Relaxed surfaces of Hf3Ge (P42/n)

Miller indices refer to the conventional cell with roughly a = 10.9 Å, c = 5.4 Å. A slab's termination, or an adsorbate's site, needn't be the most stable one. Unless it was free, the lattice is the bulk crystal's, which may come from another functional.

A (110) slab with N added as an adsorbate (8 Ge, 24 Hf and 1 N atoms), relaxed in RPBE with the first 16 atoms held:
33
Lattice="5.4802 0 0 0 15.6507 0 0 0 21.2238" pbc="T T F"
Hf 4.171 3.631 6.56
Ge 0.164 5.949 6.561
Hf 1.309 11.457 6.56
Ge 5.316 13.774 6.561
Hf 2.893 6.472 6.651
Hf 2.587 14.297 6.651
Hf 0.055 0.878 6.883
Hf 5.426 8.703 6.883
Ge 2.803 1.319 7.185
Ge 2.678 9.145 7.185
Hf 1.435 3.763 7.88
Hf 4.045 11.588 7.88
Hf 1.335 7.107 9.12
Hf 4.146 14.932 9.12
Hf 4.205 5.363 9.231
Hf 1.275 13.188 9.231
Hf 4.223 2.466 9.512
Hf 1.29 10.284 9.505
Hf 1.326 0.708 9.591
Hf 4.138 8.544 9.601
Hf 4.041 11.88 10.837
Hf 1.387 4.096 10.982
Ge 2.915 6.589 11.467
Ge 2.677 14.327 11.515
Hf 5.422 14.745 11.83
Hf 0.145 7.011 11.942
Hf 2.803 1.323 12.07
Hf 2.633 9.229 12.121
Ge 0.075 1.803 12.172
Ge 5.351 9.755 12.163
Hf 1.333 12.05 12.178
Hf 4.114 4.169 12.412
N 0.369 5.1 12.55

A (120) slab with N added as an adsorbate (16 Ge, 48 Hf and 1 N atoms), relaxed in RPBE with the first 38 atoms held:
65
Lattice="5.4802 0 0 0 24.7459 0 0 0 24.1149" pbc="T T F"
Ge 2.692 14.976 6.535
Hf 4.24 17.316 6.484
Hf 1.305 7.285 6.714
Ge 0.145 11.664 6.908
Hf 1.227 4.216 7.015
Hf 2.747 22.336 6.966
Hf 1.353 0.481 7.11
Hf 4.01 5.824 7.078
Ge 5.465 22.788 7.059
Hf 5.465 14.469 7.188
Hf 4.289 9.122 7.355
Hf 2.908 12.305 7.413
Ge 2.912 19.599 7.442
Hf 0.176 19.997 7.366
Hf 3.679 2.705 7.862
Hf 1.426 17.222 7.998
Hf 1.363 9.902 8.781
Hf 4.048 24.686 8.913
Ge 2.836 7.565 9.073
Ge 5.2 4.415 9.372
Hf 2.912 14.831 9.356
Hf 0.066 7.171 9.539
Hf 4.197 17.892 9.451
Hf 4.144 21.462 9.503
Hf 1.411 23.147 9.487
Hf 1.15 1.896 9.609
Hf 5.335 12.625 9.662
Hf 2.474 4.902 9.773
Ge 0.203 15.39 9.816
Ge 2.563 12.168 10.191
Hf 1.625 19.927 10.193
Hf 4.06 9.864 10.432
Hf 4.06 2.509 11.183
Ge 2.563 0.205 11.423
Hf 1.625 17.192 11.421
Hf 2.474 7.471 11.842
Ge 0.203 21.729 11.799
Hf 1.15 10.477 12.006
Hf 5.337 24.491 11.956
Hf 0.068 5.173 12.064
Hf 1.407 13.976 12.125
Hf 4.14 15.651 12.112
Hf 4.194 19.229 12.164
Ge 5.188 7.94 12.256
Hf 2.91 22.284 12.257
Ge 2.834 4.819 12.562
Hf 4.039 12.455 12.689
Hf 1.375 2.46 12.846
Hf 1.424 19.893 13.614
Hf 3.747 9.727 13.788
Hf 2.889 0.051 14.205
Hf 4.26 3.195 14.231
Hf 0.173 17.126 14.243
Ge 2.909 17.516 14.173
Hf 5.461 22.637 14.43
Hf 1.309 11.874 14.504
Ge 5.464 14.338 14.55
Hf 4.05 6.574 14.569
Hf 1.198 8.29 14.61
Ge 0.132 0.685 14.702
Hf 2.745 14.784 14.653
Hf 1.311 5.018 14.991
Hf 4.24 19.793 15.133
Ge 2.692 22.129 15.082
N 0.354 6.683 15.612

A (120) slab with N added as an adsorbate (16 Ge, 48 Hf and 1 N atoms), relaxed in RPBE with the first 38 atoms held:
65
Lattice="5.4802 0 0 0 24.7459 0 0 0 24.1149" pbc="T T F"
Ge 2.692 14.976 6.535
Hf 4.24 17.316 6.484
Hf 1.305 7.285 6.714
Ge 0.145 11.664 6.908
Hf 1.227 4.216 7.015
Hf 2.747 22.336 6.966
Hf 1.353 0.481 7.11
Hf 4.01 5.824 7.078
Ge 5.465 22.788 7.059
Hf 5.465 14.469 7.188
Hf 4.289 9.122 7.355
Hf 2.908 12.305 7.413
Ge 2.912 19.599 7.442
Hf 0.176 19.997 7.366
Hf 3.679 2.705 7.862
Hf 1.426 17.222 7.998
Hf 1.363 9.902 8.781
Hf 4.048 24.686 8.913
Ge 2.836 7.565 9.073
Ge 5.2 4.415 9.372
Hf 2.912 14.831 9.356
Hf 0.066 7.171 9.539
Hf 4.197 17.892 9.451
Hf 4.144 21.462 9.503
Hf 1.411 23.147 9.487
Hf 1.15 1.896 9.609
Hf 5.335 12.625 9.662
Hf 2.474 4.902 9.773
Ge 0.203 15.39 9.816
Ge 2.563 12.168 10.191
Hf 1.625 19.927 10.193
Hf 4.06 9.864 10.432
Hf 4.06 2.509 11.183
Ge 2.563 0.205 11.423
Hf 1.625 17.192 11.421
Hf 2.474 7.471 11.842
Ge 0.203 21.729 11.799
Hf 1.15 10.477 12.006
Hf 5.335 24.495 11.957
Hf 0.049 5.199 12.079
Hf 1.404 13.963 12.132
Hf 4.139 15.641 12.112
Ge 5.2 7.962 12.247
Hf 4.188 19.23 12.165
Hf 2.908 22.283 12.256
Ge 2.833 4.79 12.469
Hf 4.052 12.44 12.69
Hf 1.333 2.464 12.88
Hf 1.421 19.889 13.614
Hf 3.73 9.708 13.805
Hf 2.875 0.052 14.209
Hf 0.169 17.115 14.242
Ge 2.907 17.511 14.171
Hf 4.174 3.268 14.396
Hf 5.462 22.641 14.427
Hf 1.219 8.329 14.549
Hf 1.334 11.863 14.513
Hf 4.045 6.553 14.591
Ge 5.467 14.326 14.562
Ge 0.104 0.69 14.726
Hf 2.745 14.781 14.654
Hf 1.391 5.033 14.888
Hf 4.235 19.789 15.133
Ge 2.688 22.13 15.08
N 3.32 4.818 15.521

A (301) slab (32 Ge and 96 Hf atoms), relaxed in r2SCAN:
128
Lattice="10.9359 0 0 0 19.5876 0 0 0 27.6431" pbc="T T F"
Ge 5.953 14.936 7.525
Ge 2.426 11.121 8.341
Hf 4.791 12.585 8.301
Hf 8.462 14.152 8.319
Hf 10.197 2.798 8.351
Hf 9.724 17.437 8.532
Ge 0.401 7.139 8.691
Hf 7.931 0.551 8.801
Ge 3.11 4.091 8.824
Hf 8.954 5.737 8.787
Hf 9.455 9.156 8.809
Hf 3.983 18.827 8.846
Hf 6.695 17.174 8.925
Hf 3.743 15.59 8.98
Hf 10.69 11.946 9.08
Hf 4.939 2.067 9.277
Ge 7.612 3.215 9.299
Hf 5.644 5.203 9.377
Hf 0.311 15.011 9.409
Ge 10.505 0.286 9.635
Hf 4.387 9.732 9.685
Hf 2.89 6.697 9.899
Hf 7.403 11.52 9.861
Hf 7.128 7.815 10.043
Hf 1.763 1.899 10.081
Hf 0.626 4.683 10.132
Hf 1.208 9.445 10.155
Hf 1.615 18.01 10.33
Hf 2.439 12.978 10.368
Hf 6.262 14.327 10.397
Ge 8.64 15.85 10.404
Ge 5.995 19.389 10.576
Ge 4.975 12.018 11.092
Hf 10.135 7.254 11.196
Hf 9.691 2.436 11.277
Hf 4.732 17.084 11.326
Hf 8.528 18.529 11.252
Ge 2.279 15.592 11.391
Hf 9.41 13.451 11.475
Hf 3.93 3.822 11.557
Hf 7.848 5.123 11.558
Hf 9.099 10.089 11.73
Hf 3.619 0.479 11.802
Hf 6.676 2.124 11.828
Ge 0.533 11.548 11.81
Ge 3.185 8.629 11.941
Hf 5.07 6.641 12.075
Hf 10.572 16.393 12.23
Hf 5.823 9.691 12.438
Hf 0.382 0.004 12.461
Ge 10.404 4.826 12.712
Ge 7.728 7.727 12.657
Hf 4.308 14.248 12.747
Hf 1.788 6.347 12.917
Hf 3.054 11.218 12.922
Hf 7.332 15.934 12.894
Hf 7.061 12.405 12.987
Hf 1.533 2.896 13.111
Ge 8.637 0.759 13.287
Hf 1.196 13.9 13.278
Hf 0.783 9.144 13.404
Hf 2.414 17.456 13.442
Hf 6.218 18.868 13.394
Ge 5.983 4.323 13.489
Hf 4.718 1.991 14.249
Hf 8.521 3.403 14.201
Hf 10.153 11.715 14.239
Ge 4.953 16.536 14.155
Ge 2.299 0.512 14.356
Hf 9.74 6.958 14.365
Hf 9.402 17.962 14.532
Hf 3.604 4.924 14.749
Hf 3.875 8.454 14.656
Hf 7.882 9.64 14.721
Hf 9.148 14.512 14.727
Hf 6.628 6.611 14.896
Ge 0.532 16.032 14.931
Ge 3.207 13.131 14.986
Hf 10.554 1.267 15.182
Hf 5.112 11.168 15.205
Hf 0.364 4.465 15.413
Hf 5.866 14.218 15.569
Ge 7.751 12.23 15.702
Hf 7.317 0.792 15.841
Ge 10.403 9.311 15.833
Hf 4.259 18.735 15.815
Hf 1.837 10.77 15.914
Hf 3.088 15.735 16.085
Hf 7.006 17.036 16.087
Hf 1.526 7.407 16.168
Hf 6.204 3.774 16.317
Ge 8.656 5.266 16.253
Hf 2.408 2.33 16.391
Hf 0.801 13.604 16.447
Hf 1.245 18.422 16.366
Ge 5.961 8.84 16.551
Ge 4.941 1.469 17.068
Ge 2.296 5.009 17.239
Hf 4.674 6.532 17.247
Hf 9.32 2.849 17.313
Hf 8.497 7.88 17.275
Hf 9.728 11.414 17.489
Hf 10.31 16.175 17.511
Hf 3.808 13.043 17.6
Hf 9.173 18.959 17.562
Hf 8.046 14.162 17.744
Hf 3.533 9.339 17.782
Ge 0.431 0.985 18.008
Hf 6.549 11.127 17.958
Hf 10.625 5.848 18.234
Hf 5.292 15.656 18.266
Ge 3.324 17.643 18.345
Hf 5.997 18.792 18.366
Hf 0.246 8.913 18.563
Hf 4.241 3.684 18.718
Hf 7.193 5.268 18.663
Hf 3.004 0.72 18.842
Hf 6.952 2.032 18.797
Hf 1.481 11.703 18.834
Ge 7.826 16.767 18.819
Hf 1.982 15.121 18.856
Ge 10.534 13.72 18.952
Hf 1.212 3.421 19.111
Hf 2.474 6.706 19.324
Hf 6.145 8.274 19.342
Ge 8.51 9.738 19.302
Hf 0.739 18.061 19.292
Ge 4.983 5.922 20.118

A (221) slab (32 Ge and 96 Hf atoms), relaxed in r2SCAN with the first 49 atoms held:
128
Lattice="15.3936 0 0 7.6246 13.3727 0 0 0 27.7" pbc="T T F"
Hf 1.032 1.608 11.737
Ge 13.981 5.931 11.749
Hf 9.421 9.722 11.798
Hf 12.324 8.169 11.916
Hf 15.324 10.405 11.931
Hf 19.719 12.373 11.863
Hf 7.321 7.03 12.022
Ge 9.823 12.459 11.975
Hf 3.598 3.593 12.11
Hf 9.276 4.471 12.299
Hf 6.042 9.677 12.335
Hf 19.336 6.985 12.559
Ge 5.64 1.824 12.74
Ge 14.056 0.676 12.803
Hf 16.662 5.518 12.76
Hf 14.269 3.509 13.008
Ge 9.898 7.203 13.029
Ge 16.876 8.351 12.966
Hf 11.595 2.042 13.209
Hf 17.12 12.723 13.433
Hf 6.262 4.556 13.47
Hf 8.217 1.997 13.747
Hf 11.94 5.434 13.658
Ge 13.34 9.941 13.794
Hf 7.839 11.994 13.837
Hf 3.214 0.858 13.853
Hf 18.838 10.026 13.906
Ge 16.951 3.096 14.02
Hf 14.506 7.419 14.032
Hf 13.742 12.678 13.971
Hf 10.913 11.121 14.3
Hf 8.438 9.064 14.616
Ge 10.169 3.717 14.896
Hf 5.608 7.507 14.945
Hf 20.238 12.766 14.884
Hf 15.906 10.158 15.01
Hf 8.512 5.954 15.063
Hf 11.511 8.191 15.078
Ge 6.01 10.244 15.122
Hf 3.509 4.815 15.169
Hf 15.179 1.378 15.257
Hf 5.463 2.256 15.446
Hf 17.623 7.462 15.482
Hf 15.524 4.77 15.706
Hf 12.85 3.304 15.907
Ge 17.868 11.834 15.95
Ge 9.453 12.982 15.887
Ge 13.063 6.136 16.113
Hf 10.457 1.294 16.155
Ge 13.329 0.956 7.417
Hf 7.95 3.138 7.693
Hf 10.697 5.236 7.674
Ge 9.251 7.536 7.725
Hf 22.185 12.003 7.891
Hf 10.882 2.209 7.962
Hf 13.367 3.716 7.97
Hf 8.557 0.149 8.407
Hf 15.891 1.187 8.722
Ge 6.058 1.313 8.683
Hf 4.903 3.774 8.706
Ge 17.72 8.164 8.66
Hf 16.111 10.404 8.847
Hf 13.237 11.987 8.811
Hf 7.397 5.795 8.946
Hf 19.131 12.698 8.895
Hf 13.044 6.618 9.131
Hf 11.029 9.246 9.177
Hf 9.8 11.874 9.301
Hf 7.845 9.151 9.455
Ge 2.423 2.982 9.571
Ge 9.442 4.001 9.691
Hf 5.081 7.819 9.675
Ge 13.734 9.375 9.75
Ge 20.733 10.56 9.715
Hf 18.098 5.785 9.933
Hf 15.283 4.128 10.159
Hf 13.353 1.579 10.298
Hf 10.092 6.774 10.337
Hf 4.014 0.888 10.529
Hf 12.013 4.216 10.635
Hf 15.749 7.642 10.576
Hf 6.991 3.075 10.721
Ge 17.139 12.146 10.678
Hf 7.282 12.275 10.745
Hf 9.898 1.488 10.869
Ge 5.361 5.335 10.868
Hf 18.351 9.648 10.895
Hf 14.705 13.323 11.145
Hf 12.254 11.302 11.457
Ge 6.1 5.034 16.177
Hf 15.41 13.152 16.386
Hf 2.455 2.348 16.604
Hf 13.276 10.504 16.566
Hf 8.105 3.204 16.799
Hf 12.029 13.138 16.811
Ge 9.51 7.695 16.877
Hf 19.438 9.781 17.024
Hf 7.049 12.001 16.986
Ge 13.155 0.883 17.124
Hf 9.883 10.408 17.082
Hf 10.691 5.169 17.188
Hf 15.029 7.787 17.228
Hf 7.055 8.885 17.616
Hf 4.574 6.794 17.773
Hf 17.354 5.268 17.946
Hf 16.409 10.557 18.049
Ge 6.323 1.495 18.108
Hf 15.164 2.655 18.103
Hf 4.705 3.738 18.108
Hf 7.8 5.925 18.234
Hf 12.079 7.831 18.297
Ge 17.608 8.058 18.282
Hf 19.031 12.585 18.336
Hf 13.506 5.114 18.548
Hf 1.571 0.158 18.611
Hf 11.759 2.617 18.767
Hf 8.961 1.049 18.877
Hf 14.113 12.301 19.043
Ge 20.996 10.796 19.093
Ge 13.995 9.585 19.162
Ge 9.24 3.783 19.306
Hf 11.535 11.187 19.281
Ge 2.307 2.841 19.366
Hf 9.455 8.324 19.486
Hf 14.088 0.112 19.631
Hf 8.293 11 19.59
Hf 4.194 0.901 19.699
Hf 10.99 5.606 20.091

A (101) slab (24 Ge and 72 Hf atoms), relaxed in r2SCAN:
96
Lattice="10.9359 0 0 0 12.2039 0 0 0 29.4617" pbc="T T F"
Ge 7.797 8.006 7.5
Hf 8.895 10.427 8.142
Ge 4.894 0.177 8.229
Hf 2.48 1.473 8.263
Hf 3.412 4.555 8.278
Hf 5.741 9.682 8.341
Hf 0.423 3.736 8.467
Ge 0.495 11.685 8.521
Hf 6.032 2.636 8.728
Hf 9.625 6.432 8.784
Hf 6.558 5.967 8.946
Hf 0.84 8.685 8.883
Ge 8.548 3.939 9.205
Hf 2.969 10.798 9.532
Hf 9.435 1.242 9.579
Hf 3.783 7.62 9.744
Hf 6.988 11.834 10.103
Hf 7.849 8.578 10.307
Ge 2.251 3.225 10.386
Hf 1.507 5.867 10.442
Hf 4.267 1.324 10.83
Hf 10.195 10.589 10.821
Hf 4.72 4.519 10.869
Hf 1.183 0.801 11.091
Ge 10.392 7.739 11.082
Hf 10.468 3.483 11.326
Hf 5.077 9.635 11.431
Hf 7.24 2.662 11.483
Ge 5.93 6.921 11.496
Hf 8.451 5.782 11.587
Hf 1.796 8.944 11.813
Ge 3.173 11.424 12.271
Ge 7.741 10.39 12.371
Hf 9.106 0.654 12.688
Hf 2.43 3.814 13.018
Hf 3.613 6.895 12.997
Ge 4.965 2.682 13.129
Hf 0.362 6.099 13.237
Hf 5.815 12.155 13.175
Ge 0.507 1.88 13.539
Hf 9.724 8.82 13.507
Hf 6.211 5.056 13.645
Hf 0.776 11.175 13.74
Hf 6.649 8.258 13.796
Hf 9.386 3.71 14.182
Hf 3.045 1.043 14.329
Ge 8.649 6.373 14.3
Hf 3.881 9.968 14.524
Hf 7.054 2.054 14.938
Hf 7.891 10.978 15.133
Ge 2.287 5.649 15.161
Hf 1.55 8.312 15.28
Hf 10.16 0.847 15.721
Hf 4.287 3.764 15.665
Hf 4.725 6.966 15.816
Ge 10.429 10.142 15.923
Hf 1.212 3.202 15.955
Hf 10.574 5.923 16.225
Ge 5.971 9.339 16.333
Hf 5.121 12.071 16.287
Hf 8.506 8.208 16.444
Hf 7.323 5.127 16.465
Hf 1.83 11.367 16.774
Ge 3.195 1.632 17.091
Ge 7.763 0.598 17.19
Hf 9.14 3.078 17.648
Hf 2.484 6.24 17.875
Hf 5.859 2.387 18.03
Ge 5.006 5.101 17.966
Hf 3.696 9.36 17.979
Hf 0.467 8.539 18.136
Ge 0.544 4.283 18.379
Hf 9.753 11.221 18.37
Hf 0.74 1.432 18.64
Hf 6.216 7.503 18.592
Hf 6.669 10.698 18.631
Hf 9.429 6.154 19.02
Ge 8.684 8.797 19.076
Hf 3.087 3.444 19.154
Hf 3.948 0.188 19.359
Hf 7.153 4.402 19.718
Hf 7.967 1.224 19.929
Hf 1.501 10.78 19.883
Ge 2.388 8.082 20.256
Hf 4.378 6.055 20.515
Hf 10.096 3.337 20.578
Hf 1.311 5.59 20.677
Hf 4.903 9.385 20.734
Ge 10.441 0.337 20.941
Hf 10.513 8.285 20.995
Hf 5.195 2.34 21.121
Hf 7.524 7.467 21.184
Hf 8.456 10.548 21.199
Ge 6.042 11.844 21.233
Hf 2.04 1.595 21.319
Ge 3.139 4.016 21.961
